Relaxed structures: Y2PdAs2

In Y2PdAs2, one Pd atom in 8 was replaced by Ni or Pt. All runs used one cell of 40 atoms, in which the atoms and the lattice relaxed.

Y2PdAs2 (P63mc), relaxed in r2SCAN+rVV10:
{"group": "P6_3mc", "cell": {"a": 4.245, "c": 13.946}, "sites": [["As", "2a", 0, 0, 0.3882], ["As", "2b", "1/3", "2/3", 0.6444], ["Pd", "2a", 0, 0, 0.122], ["Y", "2b", "1/3", "2/3", 0.0006], ["Y", "2b", "1/3", "2/3", 0.2687]]}

Y2PdAs2 (P63mc), relaxed in HSE06:
{"group": "P6_3mc", "cell": {"a": 4.261, "c": 13.899}, "sites": [["As", "2a", 0, 0, 0.1105], ["As", "2b", "1/3", "2/3", 0.3542], ["Pd", "2a", 0, 0, 0.3798], ["Y", "2b", "1/3", "2/3", 0.7322], ["Y", "2b", "1/3", "2/3", 0.9992]]}

Ni substituting for Pd in Y2PdAs2 (P63mc), 1 in 8, relaxed in r2SCAN:
{"group": "P3m1", "cell": {"a": 8.467, "c": 14.095}, "sites": [["As", "1a", 0, 0, 0.3922], ["As", "1a", 0, 0, 0.8867], ["As", "1b", "1/3", "2/3", 0.1391], ["As", "1c", "2/3", "1/3", 0.6387], ["As", "3d", 0.0005, 0.5003, 0.3846], ["As", "3d", 0.1656, 0.3311, 0.6434], ["As", "3d", 0.3167, 0.1584, 0.1392], ["As", "3d", 0.5006, 0.0013, 0.8872], ["Ni", "1a", 0, 0, 0.1318], ["Pd", "1a", 0, 0, 0.6067], ["Pd", "3d", 0.0016, 0.5008, 0.6296], ["Pd", "3d", 0.5029, 0.0058, 0.1292], ["Y", "1b", "1/3", "2/3", 0.5021], ["Y", "1b", "1/3", "2/3", 0.7708], ["Y", "1c", "2/3", "1/3", 0.001], ["Y", "1c", "2/3", "1/3", 0.265], ["Y", "3d", 0.1657, 0.3315, 0.0017], ["Y", "3d", 0.1658, 0.3316, 0.2696], ["Y", "3d", 0.3281, 0.164, 0.7682], ["Y", "3d", 0.343, 0.1715, 0.5]]}

Ni substituting for Pd in Y2PdAs2 (P63mc), 1 in 8, relaxed in PBEsol:
{"group": "P3m1", "cell": {"a": 8.441, "c": 13.645}, "sites": [["As", "1a", 0, 0, 0.3944], ["As", "1a", 0, 0, 0.8841], ["As", "1b", "1/3", "2/3", 0.1488], ["As", "1c", "2/3", "1/3", 0.646], ["As", "3d", 0.0015, 0.5008, 0.8938], ["As", "3d", 0.1656, 0.3313, 0.648], ["As", "3d", 0.3198, 0.1599, 0.1448], ["As", "3d", 0.5004, 0.0007, 0.3879], ["Ni", "1a", 0, 0, 0.1327], ["Pd", "1a", 0, 0, 0.6046], ["Pd", "3d", 0.0016, 0.5008, 0.6226], ["Pd", "3d", 0.5009, 0.0018, 0.1121], ["Y", "1b", "1/3", "2/3", 0.5009], ["Y", "1b", "1/3", "2/3", 0.7721], ["Y", "1c", "2/3", "1/3", 0.264], ["Y", "1c", "2/3", "1/3", 0.9988], ["Y", "3d", 0.1602, 0.3204, 0.0014], ["Y", "3d", 0.1683, 0.3367, 0.2698], ["Y", "3d", 0.3316, 0.1658, 0.7691], ["Y", "3d", 0.3406, 0.1703, 0.4989]]}

Ni substituting for Pd in Y2PdAs2 (P63mc), 1 in 8, relaxed in r2SCAN+rVV10:
{"group": "P3m1", "cell": {"a": 8.446, "c": 14.001}, "sites": [["As", "1a", 0, 0, 0.3928], ["As", "1a", 0, 0, 0.887], ["As", "1b", "1/3", "2/3", 0.1411], ["As", "1c", "2/3", "1/3", 0.64], ["As", "3d", 0.0004, 0.5002, 0.385], ["As", "3d", 0.1655, 0.331, 0.644], ["As", "3d", 0.317, 0.1585, 0.1404], ["As", "3d", 0.5005, 0.0011, 0.8878], ["Ni", "1a", 0, 0, 0.1299], ["Pd", "1a", 0, 0, 0.6058], ["Pd", "3d", 0.0017, 0.5008, 0.6287], ["Pd", "3d", 0.5028, 0.0055, 0.1265], ["Y", "1b", "1/3", "2/3", 0.502], ["Y", "1b", "1/3", "2/3", 0.771], ["Y", "1c", "2/3", "1/3", 0.0008], ["Y", "1c", "2/3", "1/3", 0.2648], ["Y", "3d", 0.1654, 0.3308, 0.0017], ["Y", "3d", 0.1661, 0.3321, 0.2697], ["Y", "3d", 0.3284, 0.1642, 0.7684], ["Y", "3d", 0.3432, 0.1716, 0.5]]}

Ni substituting for Pd in Y2PdAs2 (P63mc), 1 in 8, relaxed in HSE06:
{"group": "P3m1", "cell": {"a": 8.469, "c": 14.007}, "sites": [["As", "1a", 0, 0, 0.3933], ["As", "1a", 0, 0, 0.887], ["As", "1b", "1/3", "2/3", 0.1405], ["As", "1c", "2/3", "1/3", 0.6383], ["As", "3d", 0.0007, 0.5004, 0.3848], ["As", "3d", 0.1654, 0.3309, 0.6434], ["As", "3d", 0.3177, 0.1589, 0.1397], ["As", "3d", 0.5006, 0.0012, 0.8877], ["Ni", "1a", 0, 0, 0.1323], ["Pd", "1a", 0, 0, 0.6042], ["Pd", "3d", 0.0016, 0.5008, 0.6309], ["Pd", "3d", 0.5026, 0.0051, 0.1274], ["Y", "1b", "1/3", "2/3", 0.5027], ["Y", "1b", "1/3", "2/3", 0.7708], ["Y", "1c", "2/3", "1/3", 0.0007], ["Y", "1c", "2/3", "1/3", 0.2641], ["Y", "3d", 0.1652, 0.3304, 0.0022], ["Y", "3d", 0.166, 0.332, 0.2689], ["Y", "3d", 0.327, 0.1635, 0.7676], ["Y", "3d", 0.3443, 0.1722, 0.5001]]}

Pt substituting for Pd in Y2PdAs2 (P63mc), 1 in 8, relaxed in r2SCAN:
{"group": "P3m1", "cell": {"a": 8.513, "c": 14.041}, "sites": [["As", "1a", 0, 0, 0.3948], ["As", "1a", 0, 0, 0.884], ["As", "1b", "1/3", "2/3", 0.1456], ["As", "1c", "2/3", "1/3", 0.6401], ["As", "3d", 0, 0.5, 0.889], ["As", "3d", 0.0012, 0.5006, 0.3864], ["As", "3d", 0.1652, 0.3305, 0.6446], ["As", "3d", 0.3353, 0.1677, 0.1441], ["Pd", "1a", 0, 0, 0.6004], ["Pd", "3d", 0.0004, 0.5002, 0.1176], ["Pd", "3d", 0.0019, 0.5009, 0.6301], ["Pt", "1a", 0, 0, 0.1344], ["Y", "1b", "1/3", "2/3", 0.5036], ["Y", "1b", "1/3", "2/3", 0.7716], ["Y", "1c", "2/3", "1/3", 0.2671], ["Y", "1c", "2/3", "1/3", 0.9979], ["Y", "3d", 0.1632, 0.3264, 0.0017], ["Y", "3d", 0.1681, 0.3362, 0.2694], ["Y", "3d", 0.3278, 0.1639, 0.7677], ["Y", "3d", 0.3444, 0.1722, 0.5]]}

Pt substituting for Pd in Y2PdAs2 (P63mc), 1 in 8, relaxed in PBEsol:
{"group": "P3m1", "cell": {"a": 8.484, "c": 13.609}, "sites": [["As", "1a", 0, 0, 0.3946], ["As", "1a", 0, 0, 0.8815], ["As", "1b", "1/3", "2/3", 0.1486], ["As", "1c", "2/3", "1/3", 0.646], ["As", "3d", 0.0005, 0.5002, 0.3898], ["As", "3d", 0.0021, 0.501, 0.894], ["As", "3d", 0.1657, 0.3314, 0.6484], ["As", "3d", 0.3369, 0.1685, 0.148], ["Pd", "1a", 0, 0, 0.6036], ["Pd", "3d", 0.0014, 0.5007, 0.6212], ["Pd", "3d", 0.0018, 0.5009, 0.1084], ["Pt", "1a", 0, 0, 0.1368], ["Y", "1b", "1/3", "2/3", 0.5018], ["Y", "1b", "1/3", "2/3", 0.7716], ["Y", "1c", "2/3", "1/3", 0.2679], ["Y", "1c", "2/3", "1/3", 0.9971], ["Y", "3d", 0.1595, 0.3191, 0.0006], ["Y", "3d", 0.1699, 0.3398, 0.2697], ["Y", "3d", 0.3321, 0.166, 0.7683], ["Y", "3d", 0.3394, 0.1697, 0.499]]}

Pt substituting for Pd in Y2PdAs2 (P63mc), 1 in 8, relaxed in r2SCAN+rVV10:
{"group": "P3m1", "cell": {"a": 8.495, "c": 13.933}, "sites": [["As", "1a", 0, 0, 0.3949], ["As", "1a", 0, 0, 0.8836], ["As", "1b", "1/3", "2/3", 0.1465], ["As", "1c", "2/3", "1/3", 0.6417], ["As", "3d", 0.0005, 0.5002, 0.8901], ["As", "3d", 0.001, 0.5005, 0.387], ["As", "3d", 0.1653, 0.3305, 0.6454], ["As", "3d", 0.3357, 0.1679, 0.1451], ["Pd", "1a", 0, 0, 0.6006], ["Pd", "3d", 0.0007, 0.5003, 0.1148], ["Pd", "3d", 0.0019, 0.5009, 0.6287], ["Pt", "1a", 0, 0, 0.1349], ["Y", "1b", "1/3", "2/3", 0.5033], ["Y", "1b", "1/3", "2/3", 0.7718], ["Y", "1c", "2/3", "1/3", 0.2671], ["Y", "1c", "2/3", "1/3", 0.9979], ["Y", "3d", 0.1623, 0.3247, 0.0016], ["Y", "3d", 0.1685, 0.3371, 0.2693], ["Y", "3d", 0.3287, 0.1643, 0.7679], ["Y", "3d", 0.3437, 0.1718, 0.4999]]}

Pt substituting for Pd in Y2PdAs2 (P63mc), 1 in 8, relaxed in HSE06:
{"group": "P3m1", "cell": {"a": 8.519, "c": 13.923}, "sites": [["As", "1a", 0, 0, 0.395], ["As", "1a", 0, 0, 0.8839], ["As", "1b", "1/3", "2/3", 0.1469], ["As", "1c", "2/3", "1/3", 0.6421], ["As", "3d", 0.0007, 0.5004, 0.891], ["As", "3d", 0.001, 0.5005, 0.3876], ["As", "3d", 0.1654, 0.3308, 0.6459], ["As", "3d", 0.3353, 0.1677, 0.1453], ["Pd", "1a", 0, 0, 0.6013], ["Pd", "3d", 0.0006, 0.5003, 0.1142], ["Pd", "3d", 0.0016, 0.5008, 0.6281], ["Pt", "1a", 0, 0, 0.1357], ["Y", "1b", "1/3", "2/3", 0.5036], ["Y", "1b", "1/3", "2/3", 0.771], ["Y", "1c", "2/3", "1/3", 0.2661], ["Y", "1c", "2/3", "1/3", 0.9977], ["Y", "3d", 0.1622, 0.3243, 0.0018], ["Y", "3d", 0.169, 0.338, 0.2687], ["Y", "3d", 0.3284, 0.1642, 0.767], ["Y", "3d", 0.3427, 0.1714, 0.5]]}
